Relaxed structures from a DFT study of an O vacancy holding one H in amorphous In-Ga-Zn oxide (In:Ga:Zn = 2:1:1)

They can include metastable forms and reference structures, such as a clean host or a free molecule. Learned potentials proposed many of the starting structures, and made any amorphous part.

A periodic cell (Ga18HIn36O98Zn18, charge +1), relaxed in r2SCAN:
171
Lattice="12.999 0 0 0 12.999 0 0 0 12.999" pbc="T T T"
O 2.548 0.576 0.06
In 9.916 4.994 0.132
O 4.365 7.657 0.108
In 7.42 9.191 0.071
In 6.519 0.453 0.163
O 9.428 9.463 0.277
O 7.83 11.811 0.271
Zn 0.692 1.355 0.47
In 3.423 2.604 0.594
O 0.659 10.333 0.567
In 0.575 4.694 0.785
O 10.792 12.277 0.761
In 10.639 1.323 0.889
O 8.007 4.759 0.866
O 4.611 4.333 1.085
In 0.098 8.153 1.125
In 2.236 11.719 1.109
In 6.479 3.429 1.215
O 5.244 1.567 1.36
O 12.31 2.817 1.407
O 12.456 6.21 1.64
Ga 7.82 6.487 1.6
O 8.502 1.007 1.651
Zn 5.41 10.738 1.713
O 9.703 6.597 1.777
Zn 3.715 7.982 1.874
In 12.166 11.218 1.922
O 0.585 12.867 1.905
O 1.878 7.793 2.111
Ga 8.401 12.15 2.053
O 11.726 9.211 2.185
O 7.573 8.547 2.293
In 9.675 8.963 2.333
O 3.835 11.756 2.44
O 2.742 1.988 2.66
O 1.669 4.744 2.728
O 6.657 11.874 2.666
Zn 4.343 0.729 2.885
O 4.881 9.151 2.895
O 9.66 11.135 2.922
O 6.544 6.238 2.954
O 10.814 1.287 3.104
Ga 11.92 2.825 3.211
O 7.239 3.369 3.199
In 11.233 6.25 3.353
Ga 1.726 6.507 3.438
Zn 1.349 0.682 3.472
In 8.795 2.066 3.493
Ga 6.239 8.021 3.56
Ga 2.078 3.324 3.803
O 10.881 4.205 3.776
Zn 3.808 10.568 4.023
O 12.462 11.15 4.117
O 0.423 2.343 4.202
Ga 6.946 4.889 4.237
O 10.273 8.136 4.19
O 0.123 6.711 4.277
O 3.283 6.802 4.359
In 10.581 12.406 4.415
O 8.494 0.186 4.553
O 5.109 0.786 4.625
In 6.604 12.207 4.738
O 2.338 12.658 4.73
Zn 11.486 9.543 4.922
O 2.528 9.627 5.03
H 7.477 10.4 5.13
O 5.537 4.337 5.245
O 8.244 5.676 5.29
O 5.89 7.842 5.333
O 9.319 2.561 5.404
O 2.867 3.593 5.394
Zn 3.862 5.285 5.408
Zn 5.328 2.479 5.634
In 1.16 11.122 5.574
Zn 9.46 7.242 5.72
O 4.9 11.291 5.681
O 11.027 6.125 5.871
O 11.613 0.305 5.971
In 10.136 4.286 6.044
Ga 12.699 6.893 6.043
In 3.823 8.254 6.04
O 10.275 10.886 5.952
Ga 3.735 12.864 5.997
Zn 12.764 1.851 6.061
O 12.519 8.683 6.318
Zn 8.565 10.014 6.305
In 8.443 1.094 6.537
Zn 6.942 6.729 6.583
O 6.829 12.668 6.888
O 4.179 1.391 7.003
O 6.888 2.371 7.053
O 11.779 3.233 7.138
O 3.774 6.37 7.086
O 8.464 8.136 7.073
O 1.229 1.502 7.178
Zn 2.655 2.737 7.174
O 0.74 5.945 7.178
O 0.031 11.322 7.343
O 2.698 11.825 7.268
Ga 11.229 11.967 7.3
Ga 5.947 10.949 7.392
O 4.999 9.28 7.691
O 9.005 4.359 7.792
O 2.279 8.775 7.838
Zn 0.417 9.41 7.837
O 9.807 0.357 7.89
O 6.429 5.503 7.96
O 7.671 10.495 8.086
Ga 7.228 3.835 8.181
In 5.723 1.022 8.435
Zn 11.181 1.806 8.377
In 12.913 4.548 8.451
In 2.192 6.778 8.49
In 1.299 12.947 8.52
O 2.619 4.096 8.618
In 4.554 4.992 8.672
In 3.372 10.375 8.723
O 10.404 10.887 8.69
O 5.141 11.868 8.89
O 12.243 0.276 9.144
O 5.454 3.092 9.097
In 8.477 8.787 9.129
O 11.174 5.445 9.221
In 8.691 12.097 9.2
Zn 5.231 7.955 9.387
Ga 9.596 4.509 9.545
O 12.977 9.208 9.673
O 7.371 0.621 9.757
O 2.6 1.068 9.865
O 10.395 2.758 9.912
O 0.284 3.18 9.943
O 0.726 6.273 9.945
O 3.876 6.596 9.871
Ga 11.324 9.871 9.871
O 7.885 3.682 9.981
O 1.939 11.403 10.017
O 7.046 7.658 10.063
O 10.265 8.403 10.158
O 4.686 9.6 10.392
In 2.27 3.032 10.478
In 11.547 6.769 10.739
O 8.099 10.529 10.757
In 6.078 11.151 10.762
Ga 11.655 12.907 10.824
O 9.773 0.012 10.999
In 8.643 1.958 10.959
Zn 5.891 3.324 10.995
O 9.261 5.716 11.144
O 5.956 5.257 11.349
Ga 7.452 6.283 11.271
O 2.353 8.549 11.305
O 11.731 11.072 11.29
In 3.215 12.696 11.265
In 11.871 3.075 11.422
In 0.918 10.069 11.418
Ga 1.439 6.99 11.475
O 3.948 3.397 11.627
O 5.256 12.804 11.647
O 12.238 1.092 12.119
O 12.827 7.856 12.071
Ga 3.973 9.179 12.087
O 11.833 5.025 12.224
O 6.994 2.308 12.327
In 9.665 11.256 12.288
In 4.205 5.618 12.425
O 3.072 10.832 12.429
O 9.98 2.833 12.597
O 2.085 5.775 12.643
O 1.442 3.053 12.755
O 7.418 7.174 12.902
O 5.628 10.123 12.87

A periodic cell (Ga18HIn36O98Zn18, charge +1), relaxed in HSE06:
171
Lattice="12.999 0 0 0 12.999 0 0 0 12.999" pbc="T T T"
O 2.556 0.567 0.047
In 6.489 0.46 0.107
In 9.886 4.97 0.105
O 4.345 7.649 0.124
In 7.408 9.177 0.123
O 9.391 9.51 0.303
O 7.817 11.871 0.281
Zn 0.69 1.353 0.464
O 0.666 10.347 0.537
In 3.424 2.594 0.592
In 0.577 4.694 0.783
O 7.983 4.752 0.837
O 10.798 12.298 0.765
In 10.63 1.338 0.909
O 4.625 4.303 1.081
In 0.094 8.164 1.109
In 2.245 11.721 1.091
In 6.489 3.406 1.217
O 5.251 1.552 1.342
O 12.281 2.82 1.414
O 12.492 6.221 1.64
Ga 7.835 6.469 1.595
O 8.521 1.032 1.685
Zn 5.407 10.742 1.728
O 9.712 6.551 1.754
Zn 3.699 7.969 1.901
In 12.181 11.23 1.897
O 0.606 12.855 1.899
O 1.853 7.804 2.114
O 11.714 9.237 2.126
Ga 8.38 12.184 2.065
O 7.595 8.543 2.311
In 9.678 9.003 2.348
O 3.82 11.749 2.436
O 2.752 1.982 2.661
O 1.659 4.738 2.726
O 6.658 11.864 2.696
Zn 4.356 0.723 2.882
O 6.559 6.242 2.946
O 4.887 9.145 2.896
O 9.642 11.158 2.924
O 10.815 1.297 3.125
Ga 11.923 2.828 3.22
O 7.274 3.381 3.182
In 11.239 6.239 3.316
Ga 1.696 6.504 3.426
Zn 1.365 0.675 3.47
In 8.803 2.064 3.519
Ga 6.244 8.017 3.557
Ga 2.074 3.318 3.793
O 10.916 4.219 3.808
Zn 3.822 10.574 4.034
O 12.466 11.145 4.101
O 0.427 2.334 4.197
Ga 6.95 4.887 4.225
O 10.303 8.115 4.162
O 0.102 6.682 4.285
O 3.266 6.803 4.325
In 10.586 12.399 4.41
O 8.502 0.194 4.575
O 5.125 0.785 4.62
O 2.342 12.648 4.743
In 6.613 12.221 4.755
Zn 11.505 9.534 4.93
O 2.546 9.636 5.053
O 5.533 4.327 5.207
H 7.455 10.411 5.151
O 8.231 5.686 5.282
O 5.879 7.839 5.324
O 9.31 2.579 5.419
O 2.862 3.589 5.378
Zn 3.857 5.283 5.372
Zn 5.341 2.473 5.632
In 1.167 11.12 5.571
Zn 9.468 7.23 5.701
O 4.91 11.307 5.689
O 11.017 6.118 5.938
O 10.284 10.877 5.94
O 11.602 0.298 5.966
Ga 12.687 6.874 6.049
In 3.824 8.242 6.031
Ga 3.736 12.855 6.011
Zn 12.766 1.841 6.066
In 10.151 4.28 6.068
O 12.535 8.665 6.319
Zn 8.573 10.021 6.318
In 8.456 1.098 6.545
Zn 6.953 6.726 6.571
O 6.848 12.666 6.895
O 4.196 1.377 7.005
O 6.902 2.369 7.055
O 3.75 6.367 7.053
O 8.477 8.137 7.064
O 1.229 1.485 7.184
Zn 2.654 2.722 7.154
O 11.785 3.224 7.161
O 0.727 5.931 7.191
O 0.033 11.32 7.323
O 2.696 11.826 7.282
Ga 11.228 11.956 7.286
Ga 5.956 10.947 7.394
O 4.993 9.285 7.684
O 9 4.368 7.799
Zn 0.413 9.409 7.847
O 9.809 0.351 7.889
O 6.41 5.49 7.937
O 2.276 8.778 7.856
O 7.676 10.488 8.098
Ga 7.224 3.835 8.183
In 5.748 1.022 8.423
Zn 11.181 1.791 8.397
In 12.889 4.559 8.468
In 2.189 6.779 8.469
In 1.298 12.941 8.526
O 2.643 4.071 8.61
In 4.544 4.989 8.642
In 3.38 10.374 8.711
O 10.408 10.897 8.688
O 5.156 11.858 8.886
O 5.458 3.094 9.086
In 8.485 8.775 9.114
O 12.259 0.277 9.172
O 11.167 5.447 9.25
In 8.695 12.099 9.203
Zn 5.229 7.954 9.379
Ga 9.585 4.514 9.55
O 7.387 0.634 9.736
O 12.967 9.256 9.69
O 3.87 6.596 9.816
O 2.566 1.057 9.887
O 10.395 2.769 9.918
O 0.726 6.303 9.928
Ga 11.307 9.89 9.893
O 0.299 3.24 9.984
O 7.883 3.679 9.979
O 7.055 7.657 10.044
O 1.961 11.394 10.018
O 10.268 8.402 10.142
O 4.684 9.59 10.399
In 2.285 3.026 10.458
In 11.547 6.771 10.747
In 6.078 11.122 10.75
O 8.101 10.566 10.754
Ga 11.643 12.912 10.841
O 9.764 0.028 11.001
In 8.641 1.962 10.951
Zn 5.885 3.348 10.986
O 9.235 5.715 11.142
Ga 7.436 6.296 11.275
O 2.349 8.546 11.332
O 11.687 11.084 11.308
In 3.215 12.688 11.26
In 11.86 3.076 11.425
O 5.934 5.28 11.359
In 0.938 10.07 11.406
Ga 1.442 6.984 11.466
O 3.935 3.388 11.629
O 5.252 12.774 11.613
O 12.234 1.108 12.119
O 12.825 7.831 12.07
Ga 3.974 9.171 12.095
O 11.807 5.015 12.233
O 6.991 2.306 12.315
In 9.637 11.291 12.305
O 3.091 10.831 12.433
In 4.203 5.605 12.462
O 9.969 2.821 12.595
O 2.089 5.763 12.625
O 1.455 3.054 12.808
O 7.423 7.18 12.909
O 5.643 10.114 12.883

A periodic cell (Ga18In36O99Zn18), relaxed in r2SCAN:
171
Lattice="12.999 0 0 0 12.999 0 0 0 12.999" pbc="T T T"
O 2.581 0.577 0.001
In 7.521 9.284 0.035
In 9.898 5.022 0.068
In 6.553 0.431 0.159
O 4.382 7.663 0.222
O 9.561 9.471 0.16
O 7.917 11.793 0.18
Zn 0.72 1.353 0.393
In 3.454 2.612 0.549
O 0.678 10.366 0.482
O 10.879 12.315 0.643
In 0.589 4.692 0.697
In 10.676 1.349 0.815
O 7.966 4.854 0.756
In 6.522 3.445 1.141
O 4.639 4.341 1.081
In 0.202 8.194 1.054
In 2.262 11.722 1.052
O 5.272 1.594 1.305
O 12.335 2.822 1.34
O 8.553 1.017 1.559
O 12.553 6.247 1.591
Ga 7.822 6.586 1.563
O 9.744 6.603 1.695
Zn 5.413 10.738 1.657
O 0.612 12.883 1.844
In 12.188 11.238 1.856
O 1.977 7.829 2.015
Ga 8.453 12.16 1.975
O 11.817 9.217 2.148
Zn 3.93 7.801 2.165
O 7.688 8.666 2.18
In 9.771 8.971 2.238
O 3.843 11.776 2.39
O 6.65 12.022 2.464
O 2.775 1.984 2.607
O 1.682 4.719 2.625
Zn 4.39 0.731 2.826
O 9.767 11.171 2.793
O 10.843 1.292 3.036
O 6.692 6.431 3.001
O 5.013 9.26 2.953
Ga 11.95 2.827 3.147
O 7.324 3.429 3.104
In 11.281 6.248 3.267
Ga 1.728 6.503 3.28
Zn 1.385 0.682 3.411
In 8.814 2.061 3.421
Ga 2.104 3.33 3.732
O 10.904 4.207 3.696
Ga 6.575 8.547 3.797
Zn 3.83 10.572 3.975
O 0.451 2.348 4.141
Ga 6.999 4.983 4.128
O 3.39 6.799 4.056
O 10.333 8.119 4.115
O 12.513 11.156 4.057
O 0.178 6.685 4.215
In 10.616 12.412 4.343
O 8.51 0.145 4.433
O 5.164 0.765 4.56
In 6.629 12.087 4.596
O 7.355 10.055 4.724
O 2.363 12.668 4.683
Zn 11.54 9.541 4.841
O 2.557 9.603 4.984
O 5.603 4.332 5.118
Zn 3.962 5.331 5.21
O 9.371 2.508 5.338
O 2.907 3.648 5.303
O 8.327 5.623 5.266
O 5.876 7.713 5.321
Zn 5.4 2.476 5.533
In 1.204 11.123 5.52
Zn 9.514 7.215 5.638
O 4.89 11.296 5.634
O 11.074 6.093 5.814
O 11.662 0.293 5.897
O 10.298 10.876 5.861
Ga 3.782 12.872 5.929
Zn 12.788 1.855 6.004
In 10.119 4.276 5.972
Ga 12.73 6.879 5.972
In 3.902 8.266 5.979
Zn 8.614 9.912 6.172
O 12.549 8.67 6.254
In 8.445 1.038 6.431
Zn 6.998 6.7 6.544
O 6.872 12.612 6.756
O 4.215 1.409 6.925
O 3.74 6.352 6.923
O 6.917 2.339 6.988
O 8.529 8.06 7.031
O 1.264 1.537 7.118
Zn 2.694 2.768 7.068
O 11.787 3.228 7.072
O 0.755 5.931 7.119
O 2.728 11.846 7.221
Ga 11.256 11.95 7.213
Ga 5.998 10.929 7.298
O 0.062 11.316 7.279
O 9.024 4.319 7.749
O 5.034 9.287 7.651
O 9.831 0.335 7.793
O 2.321 8.788 7.782
Zn 0.46 9.407 7.763
O 6.447 5.459 7.884
O 7.732 10.464 7.967
Ga 7.245 3.798 8.134
Zn 11.163 1.8 8.294
In 5.742 1.014 8.367
In 12.923 4.535 8.382
In 2.213 6.782 8.396
O 2.646 4.091 8.549
In 4.562 4.99 8.545
In 1.342 12.975 8.458
O 10.453 10.883 8.616
In 3.418 10.386 8.671
O 5.202 11.858 8.82
O 5.476 3.088 9.037
O 12.285 0.306 9.061
In 8.522 8.778 9.053
In 8.715 12.074 9.105
O 11.196 5.426 9.188
Zn 5.262 7.972 9.339
Ga 9.601 4.512 9.5
O 7.413 0.621 9.649
O 0.042 9.216 9.609
O 3.907 6.611 9.726
O 2.645 1.079 9.818
O 10.405 2.752 9.847
Ga 11.385 9.878 9.796
O 0.326 3.211 9.902
O 7.891 3.678 9.943
O 0.751 6.294 9.872
O 7.082 7.645 9.969
O 1.992 11.418 9.963
O 10.324 8.408 10.075
In 2.317 3.049 10.431
O 4.704 9.585 10.379
In 11.589 6.776 10.681
O 8.133 10.53 10.663
In 6.103 11.13 10.715
Ga 11.7 12.934 10.739
O 9.814 0.017 10.901
In 8.653 1.942 10.897
Zn 5.914 3.361 10.943
O 9.266 5.732 11.076
Ga 7.463 6.323 11.242
O 11.797 11.098 11.194
In 3.268 12.702 11.218
In 11.877 3.103 11.346
O 5.964 5.295 11.337
O 2.416 8.534 11.301
Ga 1.481 6.986 11.405
In 0.99 10.072 11.35
O 3.991 3.392 11.595
O 5.313 12.8 11.602
O 12.272 1.127 12.03
O 12.873 7.859 12.008
Ga 4.026 9.154 12.127
O 11.84 5.042 12.179
In 9.751 11.273 12.194
O 7.016 2.288 12.272
O 3.119 10.833 12.385
O 9.992 2.86 12.534
O 2.119 5.741 12.544
In 4.248 5.662 12.472
O 1.478 3.048 12.698
O 7.464 7.264 12.837
O 5.677 10.127 12.821

A periodic cell (Ga18HIn36O98Zn18, net moment 1 μB), relaxed in r2SCAN:
171
Lattice="12.999 0 0 0 12.999 0 0 0 12.999" pbc="T T T"
O 7.838 7.113 0.045
In 7.657 9.143 0.049
Zn 0.813 1.078 0.144
In 6.642 0.536 0.205
In 10.344 4.608 0.179
O 7.887 11.777 0.324
O 1.428 2.844 0.488
O 9.7 9.474 0.466
O 0.587 10.235 0.469
O 10.937 12.368 0.575
In 3.506 2.486 0.696
In 0.558 4.673 0.8
In 10.451 1.328 0.933
In 2.277 11.587 0.865
In 6.544 3.709 0.99
O 8.509 4.716 0.994
O 4.564 4.331 1.127
In 12.923 8.181 1.124
O 5.363 1.617 1.409
O 11.686 3.244 1.378
O 12.154 6.166 1.443
Zn 5.554 10.755 1.492
Zn 3.618 7.888 1.614
O 8.389 0.992 1.707
Ga 8.143 6.387 1.716
O 0.671 12.78 1.691
In 12.123 11.258 1.886
O 1.784 7.717 1.982
O 3.896 11.706 2.081
Ga 8.323 12.09 2.109
O 7.556 8.937 2.264
O 11.813 9.234 2.518
O 9.628 6.937 2.635
O 4.803 9.049 2.563
In 9.658 9.116 2.576
O 1.552 4.8 2.748
O 3.022 1.931 2.838
O 6.619 6.365 2.798
O 6.677 11.764 2.828
O 9.777 11.306 2.853
O 7.22 3.75 3.01
Zn 1.603 0.625 3.123
Zn 4.756 0.747 3.115
O 10.753 1.281 3.051
Ga 11.813 2.772 3.162
Ga 6.251 8.141 3.314
In 11.371 6.117 3.394
Ga 1.725 6.553 3.421
In 8.144 2.021 3.572
Zn 3.907 10.501 3.572
Ga 2.043 3.294 3.671
O 0.434 2.226 3.946
O 12.316 11.46 4.048
O 11.235 4.188 4.107
Ga 6.808 5.099 4.215
O 0.131 6.865 4.245
O 6.225 1.395 4.334
O 3.248 6.855 4.35
In 10.525 12.612 4.412
O 2.093 12.447 4.534
O 4.688 12.195 4.596
O 8.561 0.186 4.698
O 9.811 8.924 4.686
Zn 11.621 9.772 4.885
In 6.665 12.339 4.967
O 5.958 7.968 5.097
O 5.405 4.458 5.201
O 9.114 2.758 5.3
O 3.298 9.976 5.263
O 2.53 3.674 5.352
Zn 3.641 5.245 5.365
O 8.073 5.801 5.381
Zn 9.281 7.293 5.571
In 0.431 12.41 5.626
Zn 5.482 2.59 5.68
O 10.963 6.327 5.681
Ga 3.366 11.832 5.768
Zn 12.867 2.24 5.888
H 7.266 10.391 5.878
O 11.681 0.559 5.969
In 10.197 4.37 5.987
Ga 12.658 7.051 6.037
In 3.983 8.171 5.983
O 10.324 11.212 6.053
Zn 8.963 9.897 6.197
O 12.564 8.843 6.257
In 8.407 1.308 6.577
Zn 6.841 7.042 6.668
O 4.345 1.448 6.77
O 1.188 1.2 6.874
Zn 2.712 2.423 6.874
O 3.657 6.341 7.044
O 11.901 3.38 7.09
O 7.005 12.76 7.086
O 6.891 2.576 7.245
O 0.729 6.205 7.21
O 8.483 8.277 7.235
Ga 6.225 10.202 7.307
O 12.952 11.458 7.395
O 2.709 11.813 7.415
Ga 11.152 12.126 7.48
O 5.522 8.489 7.647
Zn 0.657 9.613 7.632
O 9.158 4.602 7.764
O 2.508 8.885 7.795
O 9.805 0.52 7.886
O 6.352 5.584 7.929
Ga 7.414 4.111 8.079
Zn 11.272 1.902 8.234
O 2.509 3.946 8.237
In 4.464 4.827 8.338
In 5.584 0.972 8.397
In 0.203 4.608 8.432
In 2.274 6.977 8.576
In 1.272 12.931 8.602
O 10.261 10.918 8.722
In 3.519 10.439 8.806
O 7.334 10.488 8.768
In 8.545 12.224 9.037
O 12.169 0.304 9.069
O 11.368 5.38 9.198
O 5.005 2.97 9.274
In 8.475 8.725 9.35
O 4.866 12.036 9.374
Ga 9.739 4.549 9.535
Zn 5.417 7.564 9.459
O 0.036 9.235 9.459
O 2.696 0.98 9.723
Ga 11.36 9.839 9.726
O 7.293 0.712 9.76
O 10.419 2.771 9.768
O 0.536 3.098 9.846
O 7.884 3.804 9.888
O 0.88 6.197 9.928
O 3.993 6.245 9.885
O 1.919 11.388 10.005
In 2.642 2.966 10.105
O 10.38 8.338 10.112
O 7.207 7.339 10.222
O 4.827 9.378 10.224
In 11.595 6.699 10.73
In 8.642 1.972 10.826
In 6.202 10.981 10.803
Ga 11.58 12.833 10.757
Zn 5.913 3.331 10.926
O 9.702 12.925 10.897
O 2.4 8.401 11.055
O 8.182 10.151 11.125
In 3.491 12.609 11.09
In 12.004 2.944 11.182
O 9.515 5.572 11.206
O 11.752 11.011 11.173
In 0.958 9.966 11.293
Ga 7.698 6.087 11.499
Ga 1.473 6.901 11.513
O 3.857 3.375 11.706
O 12.382 1.033 11.89
O 6.258 5.013 11.946
Ga 4.059 9.036 11.914
O 5.417 12.559 11.921
O 12.864 7.804 12.038
O 12.099 4.843 12.062
O 3.098 10.634 12.226
O 7.057 2.364 12.276
In 9.728 11.195 12.299
O 10.026 2.616 12.363
In 4.176 5.461 12.357
O 2.058 5.678 12.679
O 2.668 0.47 12.834
O 5.73 9.877 12.751
O 4.331 7.492 12.908

A periodic cell (Ga18HIn36O98Zn18, net moment 1 μB), relaxed in HSE06:
171
Lattice="12.999 0 0 0 12.999 0 0 0 12.999" pbc="T T T"
O 4.427 7.409 0.03
In 6.556 0.665 0.116
O 7.743 7.174 0.108
O 1.295 2.883 0.219
In 10.185 4.443 0.174
O 7.796 11.922 0.221
Zn 0.761 1.046 0.358
In 7.451 9.176 0.359
O 0.543 10.287 0.374
In 3.351 2.679 0.548
O 9.444 9.574 0.452
O 10.927 12.376 0.623
In 0.479 4.701 0.71
In 6.505 3.891 0.811
In 2.199 11.497 0.845
In 10.323 1.281 1.007
O 5.299 1.989 1.121
O 4.537 4.681 1.059
In 0.015 8.271 1.108
O 8.447 4.763 1.152
O 11.622 3.207 1.387
O 12.387 6.297 1.526
O 8.237 1.01 1.73
Ga 8.173 6.508 1.792
Zn 4.419 6.61 1.875
Zn 5.186 10.613 1.899
In 12.185 11.35 1.912
O 0.815 12.781 1.881
Ga 8.129 12.107 2.059
O 1.808 8.046 2.166
O 11.782 9.355 2.335
O 7.619 8.779 2.46
O 3.385 11.236 2.473
O 1.485 4.684 2.599
O 9.747 7.001 2.556
O 4.841 8.781 2.633
In 9.715 9.195 2.621
O 3.063 2.034 2.738
O 6.447 11.828 2.748
O 6.582 6.325 2.841
O 9.577 11.361 2.843
Zn 2.535 0.133 3.011
Zn 5.068 2.118 3.034
O 6.872 3.534 2.965
O 10.569 1.341 3.112
Ga 11.731 2.779 3.181
Ga 1.738 6.468 3.169
Zn 3.004 9.233 3.2
In 11.445 6.125 3.374
Ga 6.27 8.12 3.541
In 8.169 2.002 3.607
Ga 1.898 3.229 3.649
O 3.504 6.448 3.653
O 0.304 2.32 4.046
O 11.013 4.214 3.997
O 12.278 11.517 4.056
Ga 6.862 4.98 4.176
O 0.283 6.71 4.245
O 6.086 1.316 4.39
In 10.424 12.587 4.412
O 8.449 0.189 4.71
O 9.883 8.989 4.701
In 6.521 12.246 4.841
O 2.376 12.508 4.783
O 2.961 9.528 5.106
O 2.643 3.68 5.216
Zn 3.76 5.271 5.176
O 8.236 5.713 5.198
Zn 11.578 9.899 5.156
H 7.474 10.54 5.168
O 5.512 4.402 5.256
O 5.988 7.807 5.299
O 8.975 2.753 5.358
In 0.468 12.628 5.44
O 11.057 6.305 5.625
Zn 9.458 7.353 5.577
Zn 5.532 2.553 5.84
Ga 3.277 11.252 5.751
O 11.648 0.604 5.923
In 10.117 4.39 5.918
O 5.103 11.108 5.895
Zn 12.793 2.313 5.966
Ga 12.752 7.026 5.983
Zn 8.726 10.018 6.143
O 10.307 11.242 6.065
In 4.201 8.362 6.275
O 12.658 8.8 6.264
In 8.401 1.167 6.607
Zn 7.094 6.794 6.583
Zn 2.702 2.508 6.791
O 1.198 1.254 6.854
O 4.339 1.553 6.933
O 3.759 6.38 6.864
O 6.816 12.773 7.018
O 11.807 3.426 7.149
O 8.504 8.09 7.132
O 0.717 6.061 7.153
O 0.026 11.527 7.186
O 6.964 2.504 7.301
Ga 11.227 12.169 7.433
O 2.707 11.476 7.468
Zn 0.74 9.676 7.594
Ga 6.057 10.985 7.551
O 9.201 4.631 7.759
O 9.819 0.508 7.929
O 6.454 5.532 7.9
O 2.495 8.755 7.911
O 5.247 9.171 7.918
O 7.802 10.515 8.034
Ga 7.498 4.046 8.074
O 2.635 4.044 8.191
Zn 11.273 1.886 8.296
In 4.564 4.856 8.261
In 2.286 6.777 8.397
In 5.635 1.029 8.464
In 0.018 4.686 8.521
In 1.381 12.854 8.467
O 10.446 10.994 8.722
O 12.277 0.285 9.044
In 3.53 10.25 8.988
In 8.447 8.797 9.128
O 5.212 11.76 9.087
In 8.663 12.1 9.195
O 5.082 3.031 9.284
O 11.289 5.557 9.306
O 0.066 9.322 9.432
Ga 9.761 4.552 9.547
Zn 5.389 7.775 9.524
O 2.799 0.951 9.649
O 7.393 0.686 9.706
Ga 11.375 9.834 9.736
O 0.57 3.165 9.825
O 4.085 6.304 9.8
O 10.534 2.832 9.85
O 7.978 3.758 9.863
O 1 6.153 9.861
In 2.678 2.968 9.975
O 10.261 8.433 10.116
O 1.97 11.417 10.072
O 7.21 7.498 10.179
O 4.801 9.389 10.536
O 8.121 10.534 10.74
Ga 11.683 12.798 10.733
In 8.728 1.921 10.78
Zn 6.067 3.405 10.848
In 11.279 6.765 10.94
O 9.816 12.961 10.924
In 6.105 11.028 11.036
O 11.733 10.987 11.215
In 3.324 12.685 11.204
In 12.15 2.892 11.275
O 9.413 5.613 11.276
O 2.336 8.458 11.327
In 0.896 9.998 11.264
Ga 7.645 6.273 11.492
Ga 1.338 6.936 11.451
O 3.793 3.491 11.632
O 5.327 12.797 11.712
O 12.528 0.962 11.867
O 6.264 5.097 11.861
O 12.734 7.801 12.012
O 11.947 4.82 12.114
In 4.094 5.582 12.064
O 7.142 2.435 12.205
Ga 3.993 9 12.203
O 3.214 10.725 12.293
In 9.665 11.251 12.29
O 10.009 2.509 12.391
O 1.993 5.756 12.644
O 2.67 0.496 12.991
O 5.66 10.02 12.998
